Relaxed structures from a DFT study of Co(CO)2(NO) adsorbed on Al/Co-terminated CoAl(110)

They can include metastable forms and reference structures, such as a clean host or a free molecule. Learned potentials proposed many of the starting structures, and made any amorphous part.

A slab (Al32C2Co33NO3), relaxed in rev-vdW-DF2 with the first 32 atoms held:
71
Lattice="9.8332 0 0 -3.2777 9.2708 0 0 0 22.5" pbc="T T F"
Al 0 0 6
Co 2.458 0 6
Al 4.917 0 6
Co 7.375 0 6
Co -0.819 2.318 6
Al 1.639 2.318 6
Co 4.097 2.318 6
Al 6.555 2.318 6
Al -1.639 4.635 6
Co 0.819 4.635 6
Al 3.278 4.635 6
Co 5.736 4.635 6
Co -2.458 6.953 6
Al 0 6.953 6
Co 2.458 6.953 6
Al 4.917 6.953 6
Co 0.819 1.159 8.007
Al 3.278 1.159 8.007
Co 5.736 1.159 8.007
Al 8.194 1.159 8.007
Al 0 3.477 8.007
Co 2.458 3.477 8.007
Al 4.917 3.477 8.007
Co 7.375 3.477 8.007
Co -0.819 5.794 8.007
Al 1.639 5.794 8.007
Co 4.097 5.794 8.007
Al 6.555 5.794 8.007
Al -1.639 8.112 8.007
Co 0.819 8.112 8.007
Al 3.278 8.112 8.007
Co 5.736 8.112 8.007
Co 2.433 0.01 10.022
Al 4.915 0.004 10.001
Al 9.831 0.001 10.039
Co -0.803 2.302 10.014
Al 1.64 2.322 10.027
Co 4.09 2.322 9.992
Al 6.551 2.321 10.008
Co 0.823 4.633 9.989
Al 3.276 4.637 10.015
Co 5.729 4.641 9.992
Al 8.19 4.635 10.001
Al 0.002 6.952 10.009
Co 2.462 6.95 9.989
Al 4.913 6.95 10.027
Co 7.357 6.973 10.022
Co 4.117 9.261 10.014
Co 5.728 1.167 11.926
Co 2.464 3.493 11.94
Co 7.365 3.481 11.926
Co -0.819 5.779 11.919
Co 4.083 5.783 11.94
Co 0.834 8.117 11.919
Al 3.31 1.149 12.093
Co 0.819 1.21 12.114
Al 8.146 1.193 12.117
Al -0.037 3.51 12.086
Al 4.922 3.473 12.143
Al 1.623 5.805 12.137
Al 6.576 5.767 12.093
Al -1.577 8.068 12.125
Al 3.233 8.135 12.085
Co 5.687 8.094 12.113
C 0.962 1.601 13.889
C 5.366 7.824 13.887
Co -2.868 8.979 13.984
O 1.169 2.339 14.792
O 4.739 7.379 14.787
N -2.158 8.47 15.365
O -1.493 7.98 16.181

A slab (Al32C2Co33NO3), relaxed in rev-vdW-DF2 with the first 32 atoms held:
71
Lattice="9.8332 0 0 -3.2777 9.2708 0 0 0 22.5" pbc="T T F"
Al 0 0 6
Co 2.458 0 6
Al 4.917 0 6
Co 7.375 0 6
Co -0.819 2.318 6
Al 1.639 2.318 6
Co 4.097 2.318 6
Al 6.555 2.318 6
Al -1.639 4.635 6
Co 0.819 4.635 6
Al 3.278 4.635 6
Co 5.736 4.635 6
Co -2.458 6.953 6
Al 0 6.953 6
Co 2.458 6.953 6
Al 4.917 6.953 6
Co 0.819 1.159 8.007
Al 3.278 1.159 8.007
Co 5.736 1.159 8.007
Al 8.194 1.159 8.007
Al 0 3.477 8.007
Co 2.458 3.477 8.007
Al 4.917 3.477 8.007
Co 7.375 3.477 8.007
Co -0.819 5.794 8.007
Al 1.639 5.794 8.007
Co 4.097 5.794 8.007
Al 6.555 5.794 8.007
Al -1.639 8.112 8.007
Co 0.819 8.112 8.007
Al 3.278 8.112 8.007
Co 5.736 8.112 8.007
Al 0.002 -0.001 10.015
Co 2.454 0.003 9.989
Al 4.92 0.001 10.001
Co -0.813 2.313 9.992
Al 1.637 2.314 10.027
Co 4.081 2.334 10.015
Al 6.559 2.315 10.008
Al -1.639 4.632 10.001
Co 0.843 4.625 10.022
Al 3.279 4.635 10.039
Co 5.715 4.646 10.015
Co 2.476 6.934 10.022
Al -0.003 6.955 10.009
Al 4.92 6.956 10.027
Co 7.371 6.956 9.989
Co 4.104 9.266 9.992
Co 0.813 1.143 11.94
Co 5.745 1.156 11.926
Co 7.381 3.469 11.926
Co -0.835 5.79 11.919
Co 0.818 8.128 11.919
Co 5.749 8.124 11.94
Al 3.314 1.126 12.086
Al 8.188 1.163 12.143
Co 2.456 3.426 12.114
Al 4.963 3.443 12.119
Al -0.034 3.488 12.091
Al 1.576 5.839 12.124
Co 4.145 5.813 12.113
Al 6.599 5.771 12.086
Al -1.624 8.102 12.137
Al 3.256 8.14 12.091
C 2.295 3.039 13.888
C 4.461 6.09 13.887
Co 2.864 4.931 13.984
O 2.072 2.307 14.791
O 5.082 6.541 14.788
N 2.146 5.438 15.362
O 1.468 5.917 16.174

A slab (Al32C2Co33NO3), relaxed in rev-vdW-DF2 with the first 32 atoms held:
71
Lattice="9.8332 0 0 -3.2777 9.2708 0 0 0 22.5" pbc="T T F"
Al 0 0 6
Co 2.458 0 6
Al 4.917 0 6
Co 7.375 0 6
Co -0.819 2.318 6
Al 1.639 2.318 6
Co 4.097 2.318 6
Al 6.555 2.318 6
Al -1.639 4.635 6
Co 0.819 4.635 6
Al 3.278 4.635 6
Co 5.736 4.635 6
Co -2.458 6.953 6
Al 0 6.953 6
Co 2.458 6.953 6
Al 4.917 6.953 6
Co 0.819 1.159 8.007
Al 3.278 1.159 8.007
Co 5.736 1.159 8.007
Al 8.194 1.159 8.007
Al 0 3.477 8.007
Co 2.458 3.477 8.007
Al 4.917 3.477 8.007
Co 7.375 3.477 8.007
Co -0.819 5.794 8.007
Al 1.639 5.794 8.007
Co 4.097 5.794 8.007
Al 6.555 5.794 8.007
Al -1.639 8.112 8.007
Co 0.819 8.112 8.007
Al 3.278 8.112 8.007
Co 5.736 8.112 8.007
Al 4.921 0.009 10.019
Co 7.371 0.005 9.992
Al 9.831 0 10.006
Al 1.634 2.317 10.001
Co 4.099 2.319 9.988
Al 6.553 2.319 10.012
Co 9.006 2.319 9.988
Al 3.277 4.636 10.007
Co 5.737 4.633 9.987
Al 8.189 4.631 10.032
Co 0.801 4.659 10.026
Co -2.435 6.941 10.019
Al -0.001 6.953 10.048
Co 2.434 6.964 10.022
Al 4.917 6.956 10.003
Co -0.801 9.257 10.013
Co 0.807 1.153 11.925
Co 5.743 1.179 11.934
Co 2.452 3.472 11.918
Co 7.351 3.459 11.938
Co 4.103 5.797 11.919
Co 5.739 8.12 11.928
Al 3.235 1.206 12.085
Al 8.196 1.153 12.145
Al 0.014 3.428 12.073
Al 4.896 3.487 12.136
Co -0.889 5.752 12.146
Al 1.697 5.765 12.137
Al 6.496 5.807 12.088
Al -1.672 8.144 12.121
Al 3.319 8.104 12.088
Co 0.84 8.201 12.096
N -0.951 5.589 13.947
Co 0.385 6.755 13.931
C 0.99 8.599 13.897
O 4.492 0.149 14.723
O -1.632 5.038 14.771
C 1.136 6.418 15.49
O 1.673 6.164 16.476

A slab (Al32C2Co33NO3, net moment 0.1 μB), relaxed in rev-vdW-DF2 with the first 32 atoms held:
71
Lattice="9.8332 0 0 -3.2777 9.2708 0 0 0 22.5" pbc="T T F"
Al 0 0 6
Co 2.458 0 6
Al 4.917 0 6
Co 7.375 0 6
Co -0.819 2.318 6
Al 1.639 2.318 6
Co 4.097 2.318 6
Al 6.555 2.318 6
Al -1.639 4.635 6
Co 0.819 4.635 6
Al 3.278 4.635 6
Co 5.736 4.635 6
Co -2.458 6.953 6
Al 0 6.953 6
Co 2.458 6.953 6
Al 4.917 6.953 6
Co 0.819 1.159 8.007
Al 3.278 1.159 8.007
Co 5.736 1.159 8.007
Al 8.194 1.159 8.007
Al 0 3.477 8.007
Co 2.458 3.477 8.007
Al 4.917 3.477 8.007
Co 7.375 3.477 8.007
Co -0.819 5.794 8.007
Al 1.639 5.794 8.007
Co 4.097 5.794 8.007
Al 6.555 5.794 8.007
Al -1.639 8.112 8.007
Co 0.819 8.112 8.007
Al 3.278 8.112 8.007
Co 5.736 8.112 8.007
Al 0.008 0.009 10.043
Co 2.462 0.014 10.017
Co -0.812 2.304 10.003
Al 1.627 2.306 9.997
Co 4.067 2.33 10.049
Al 6.554 2.313 9.999
Co 0.83 4.635 9.998
Co 5.71 4.642 10.027
Al 8.189 4.642 9.999
Al 3.287 4.652 10.002
Co 2.475 6.943 10.014
Al -0.008 6.953 9.99
Al 4.913 6.955 10.039
Co 7.359 6.96 9.99
Al 1.645 9.269 10.001
Co 4.111 9.266 9.997
Co 5.757 1.155 11.912
Co 7.359 3.478 11.908
Co -0.837 5.828 11.921
Co 0.8 8.088 11.903
Co 0.833 1.255 12.004
Co 2.303 3.553 11.954
Co 5.731 8.119 11.956
Al 8.2 1.172 12.145
Al 4.975 3.43 12.139
Al -0.115 3.545 12.092
Al 1.579 5.849 12.133
Co 4.079 5.83 12.143
Al 6.577 5.784 12.094
Al -1.651 8.11 12.097
Al 3.236 8.143 12.1
Al 3.369 1.06 12.176
N 2.405 2.866 13.562
O 2.203 1.536 13.691
Co 3.545 4.185 13.896
C 4.215 6.063 13.964
O 4.47 6.792 14.857
C 4.458 3.736 15.317
O 5.107 3.396 16.207

A slab (Al32C2Co33NO3), relaxed in rev-vdW-DF2 with the first 32 atoms held:
71
Lattice="9.8332 0 0 -3.2777 9.2708 0 0 0 22.5" pbc="T T F"
Al 0 0 6
Co 2.458 0 6
Al 4.917 0 6
Co 7.375 0 6
Co -0.819 2.318 6
Al 1.639 2.318 6
Co 4.097 2.318 6
Al 6.555 2.318 6
Al -1.639 4.635 6
Co 0.819 4.635 6
Al 3.278 4.635 6
Co 5.736 4.635 6
Co -2.458 6.953 6
Al 0 6.953 6
Co 2.458 6.953 6
Al 4.917 6.953 6
Co 0.819 1.159 8.007
Al 3.278 1.159 8.007
Co 5.736 1.159 8.007
Al 8.194 1.159 8.007
Al 0 3.477 8.007
Co 2.458 3.477 8.007
Al 4.917 3.477 8.007
Co 7.375 3.477 8.007
Co -0.819 5.794 8.007
Al 1.639 5.794 8.007
Co 4.097 5.794 8.007
Al 6.555 5.794 8.007
Al -1.639 8.112 8.007
Co 0.819 8.112 8.007
Al 3.278 8.112 8.007
Co 5.736 8.112 8.007
Co 2.44 0.014 10.013
Al 4.918 0 10.006
Co -0.795 2.307 10.022
Al 1.64 2.318 10.049
Co 4.074 2.33 10.018
Al 6.555 2.315 10.003
Al -1.639 4.635 10.007
Co 0.838 4.612 10.025
Al 3.283 4.64 10.032
Co 5.735 4.638 9.987
Al 0.005 6.954 10.001
Co 2.466 6.952 9.988
Al 4.919 6.951 10.011
Co 7.373 6.952 9.988
Co 4.101 9.266 9.992
Al 6.551 9.262 10.019
Co 5.733 1.151 11.928
Co 7.368 3.473 11.919
Co -0.813 5.799 11.918
Co 4.121 5.812 11.938
Co 0.832 8.118 11.924
Co 5.729 8.091 11.934
Co 0.799 1.069 12.096
Al 3.311 1.127 12.121
Al 8.153 1.167 12.089
Al -0.059 3.506 12.136
Co 2.528 3.518 12.146
Al 4.976 3.464 12.088
Al 1.625 5.843 12.073
Al 6.576 5.784 12.136
Al -1.597 8.065 12.085
Al 3.276 8.118 12.145
C 0.653 0.672 13.897
Co 1.25 2.519 13.93
N 2.588 3.682 13.947
O -2.844 9.122 14.725
O 3.269 4.231 14.771
C 0.493 2.86 15.485
O -0.049 3.118 16.468
